Relaxed structures: P2/c Lu2WO6(001) on Fd-3m Si(110)

1 cell of Lu2WO6(001) on 2 of Si(110), with [010] along [001]; the film is strained by +4.3% and +3.0% in the plane and −2.5% along its normal. The learned potential PET-MAD placed the film on the substrate, for up to three pairs of terminations. DFT then relaxed up to 6 Å on each side of the interface, with the rest of the substrate held and the rest of the film rigid, and the same atoms of each slab alone.

The strained slab of P2/c Lu2WO6(001) alone (16 Lu, 48 O and 8 W atoms), relaxed in r2SCAN+rVV10:
72
Lattice="0 5.431 0 -7.6806 0 0 0 0 33.6" pbc="T T F"
O -6.062 3.579 7.023
O -0.915 2.295 7.057
O -2.25 5.149 7.074
Lu -3.119 1.491 7.241
O -5.372 1.057 7.339
W -6.918 2.159 7.694
O -3.654 3.177 8.649
O -7.426 0.544 8.829
Lu -5.354 4.803 8.828
Lu -1.658 4.496 8.902
O -3.293 0.616 9.221
O -7.04 3.155 9.268
O -1.875 2.589 10.336
W -3.685 2.158 10.396
O -5.35 1.012 10.482
Lu -7.514 1.622 10.796
O -4.723 3.67 10.814
O -1.187 5.338 11.032
O -3.467 1.537 12.143
O -7.576 3.286 12.27
Lu -4.811 5.186 12.388
O -6.915 0.492 12.655
O -2.707 4.186 12.761
W -0.954 4.749 12.766
O -5.204 3.627 13.895
O -1.325 0.775 13.981
Lu -6.881 2.142 14.187
Lu -3.042 2.456 14.194
O -4.741 0.811 14.405
O -0.893 3.618 14.488
O -3.387 4.28 15.595
W -5.169 4.739 15.602
O -6.835 0.467 15.72
Lu -1.297 5.181 15.993
O -6.258 3.272 16.095
O -2.609 1.58 16.23
O -4.945 5.284 17.373
O -1.299 3.6 17.51
Lu -6.256 1.688 17.616
O -0.723 0.977 17.891
W -2.386 2.128 18.003
O -4.169 2.582 18.011
O -6.663 3.251 19.115
O -2.816 0.622 19.202
Lu -4.518 4.414 19.412
Lu -0.679 4.725 19.418
O -6.231 0.661 19.622
O -2.355 3.24 19.706
W -6.602 2.119 20.839
O -4.849 2.682 20.843
O -0.644 0.946 20.949
Lu -2.749 1.68 21.215
O -7.662 3.582 21.329
O -4.098 5.336 21.464
O -6.38 1.532 22.573
O -2.813 3.224 22.804
Lu -0.054 5.235 22.833
O -2.209 0.428 23.145
W -3.879 4.707 23.216
O -5.671 4.26 23.258
O -4.273 0.81 24.399
O -0.459 3.696 24.412
Lu -5.919 2.379 24.723
O -0.134 0.888 24.816
Lu -2.205 2.073 24.812
O -3.894 3.71 24.973
W -0.639 4.724 25.98
O -2.17 0.393 26.35
Lu -4.442 5.393 26.407
O -5.281 1.774 26.572
O -1.512 3.31 26.644
O -6.673 4.634 26.682

The interface (4 H, 16 Lu, 48 O, 48 Si and 8 W atoms), relaxed in r2SCAN+rVV10:
124
Lattice="0 5.431 0 -7.6806 0 0 0 0 60.48" pbc="T T F"
H -7.673 2.223 7.624
H -3.832 2.223 7.624
H -5.749 4.58 7.624
H -1.909 4.58 7.624
Si -5.753 0.02 8.84
Si -1.913 0.02 8.84
Si -7.672 1.355 8.841
Si -3.832 1.355 8.841
Si -7.675 2.723 10.741
Si -3.835 2.723 10.741
Si -5.754 4.077 10.739
Si -1.914 4.077 10.739
Si -5.758 0.004 12.654
Si -1.918 0.004 12.654
Si -7.677 1.359 12.653
Si -3.836 1.359 12.653
Si -3.84 2.716 14.568
Si 0 2.716 14.568
Si -5.76 4.073 14.568
Si -1.92 4.073 14.568
Si -5.76 0 16.488
Si -1.92 0 16.488
Si -3.84 1.358 16.488
Si 0 1.358 16.488
Si -3.84 2.716 18.408
Si 0 2.716 18.408
Si -5.76 4.073 18.408
Si -1.92 4.073 18.408
Si -5.76 0 20.328
Si -1.92 0 20.328
Si -3.84 1.358 20.328
Si 0 1.358 20.328
Si -3.84 2.716 22.248
Si 0 2.716 22.248
Si -5.76 4.073 22.248
Si -1.92 4.073 22.248
Si -5.76 0 24.168
Si -1.92 0 24.168
Si -3.84 1.358 24.168
Si 0 1.358 24.168
Si -3.835 2.702 26.135
Si -0.006 2.713 26.097
Si -5.76 4.059 26.069
Si -1.923 4.081 26.09
Si -5.786 0.017 27.951
Si -1.908 5.421 28.017
Si -3.827 1.331 28.089
Si -0.007 1.397 28.052
Si -5.792 4.003 29.792
Si -3.799 2.789 29.979
Si -1.866 4.157 29.981
Si -0.081 2.657 30.064
O -5.47 5.126 31.038
O -3.996 2.134 31.578
Lu -1.032 0.599 32.101
W -4.882 0.644 32.494
O -6.675 1.3 32.627
O -3.15 5.301 32.616
O -1.411 2.031 33.598
O -5.309 4.57 33.732
Lu -3.127 3.429 33.804
Lu -6.953 2.998 33.995
O -0.875 4.797 33.979
O -4.699 1.82 34.123
W -1.367 0.741 35.323
O -7.276 1.286 35.349
O -3.028 4.938 35.411
Lu -5.161 0.276 35.678
O -2.45 2.188 35.793
O -6.556 3.963 35.963
O -1.164 0.126 37.069
O -5.273 1.874 37.197
Lu -2.508 3.775 37.315
O -4.612 4.512 37.582
O -0.404 2.775 37.688
W -6.331 3.338 37.693
O -2.901 2.216 38.822
O -6.702 4.795 38.907
Lu -4.577 0.731 39.114
Lu -0.738 1.045 39.12
O -2.437 4.831 39.332
O -6.27 2.207 39.415
O -1.083 2.869 40.522
W -2.865 3.328 40.529
O -4.531 4.487 40.647
Lu -6.674 3.77 40.919
O -3.955 1.861 41.022
O -0.305 0.169 41.157
O -2.642 3.873 42.3
O -6.676 2.189 42.437
Lu -3.952 0.276 42.542
O -6.1 4.997 42.818
W -0.083 0.717 42.929
O -1.866 1.171 42.937
O -4.36 1.84 44.042
O -0.512 4.642 44.129
Lu -2.214 3.003 44.339
Lu -6.056 3.313 44.345
O -3.928 4.681 44.548
O -0.051 1.829 44.632
W -4.299 0.708 45.766
O -2.545 1.271 45.77
O -6.021 4.966 45.876
Lu -0.445 0.269 46.142
O -5.358 2.171 46.255
O -1.794 3.924 46.391
O -4.085 0.078 47.492
O -0.497 1.874 47.672
Lu -5.465 3.721 47.863
O -3.322 2.755 48.101
W -1.563 3.297 48.101
O -7.622 4.511 48.103
O -5.764 2.09 49.242
Lu -3.826 1.087 49.501
O -2.092 4.583 49.514
Lu -7.352 0.669 49.795
O -1.551 1.948 49.883
O -5.317 4.799 49.895
O -3.932 2.649 51.132
O -7.548 4.369 51.132
Lu -1.815 3.422 51.221
W -5.779 3.39 51.287
O -6.824 1.939 51.626
O -5.37 4.101 52.783

The strained slab of P2/c Lu2WO6(001) alone (16 Lu, 48 O and 8 W atoms), relaxed in r2SCAN+rVV10:
72
Lattice="0 5.431 0 -7.6806 0 0 0 0 35.84" pbc="T T F"
O -5.205 5.379 6.918
O -3.49 1.878 8.179
Lu -1.514 0.749 8.402
W -4.877 0.607 8.455
O -6.62 1.445 8.52
O -3.126 4.901 8.582
O -1.312 2.173 9.845
O -5.361 4.666 9.785
Lu -3.234 3.317 9.989
O -0.943 5.016 10.106
Lu -6.795 2.901 10.171
O -4.865 1.917 10.407
W -1.354 0.767 11.545
O -7.262 1.274 11.58
O -3.027 4.957 11.588
Lu -5.157 0.302 11.826
O -2.479 2.178 11.982
O -6.545 3.966 12.143
O -1.162 0.124 13.258
O -5.271 1.872 13.385
Lu -2.506 3.773 13.503
O -4.61 4.51 13.77
O -0.402 2.773 13.876
W -6.329 3.336 13.881
O -2.899 2.214 15.01
O -6.7 4.793 15.096
Lu -4.575 0.729 15.302
Lu -0.737 1.043 15.309
O -2.435 4.829 15.52
O -6.269 2.205 15.603
O -1.081 2.867 16.71
W -2.863 3.326 16.717
O -4.53 4.485 16.835
Lu -6.672 3.768 17.108
O -3.953 1.859 17.21
O -0.303 0.167 17.345
O -2.64 3.871 18.488
O -6.675 2.187 18.625
Lu -3.95 0.275 18.731
O -6.098 4.995 19.006
W -0.081 0.715 19.118
O -1.864 1.169 19.126
O -4.358 1.838 20.23
O -0.511 4.64 20.317
Lu -2.212 3.001 20.527
Lu -6.054 3.312 20.533
O -3.926 4.679 20.737
O -0.05 1.827 20.821
W -4.297 0.706 21.954
O -2.543 1.269 21.958
O -6.019 4.964 22.064
Lu -0.443 0.267 22.33
O -5.357 2.169 22.444
O -1.792 3.922 22.579
O -4.083 0.076 23.68
O -0.496 1.872 23.861
Lu -5.463 3.719 24.051
O -3.32 2.753 24.29
W -1.562 3.295 24.29
O -7.621 4.509 24.292
O -5.762 2.088 25.43
Lu -3.825 1.085 25.689
O -2.09 4.581 25.702
Lu -7.35 0.667 25.983
O -1.549 1.946 26.071
O -5.315 4.797 26.083
O -3.93 2.647 27.32
O -7.546 4.367 27.32
Lu -1.813 3.42 27.41
W -5.778 3.388 27.475
O -6.822 1.937 27.814
O -5.369 4.099 28.971
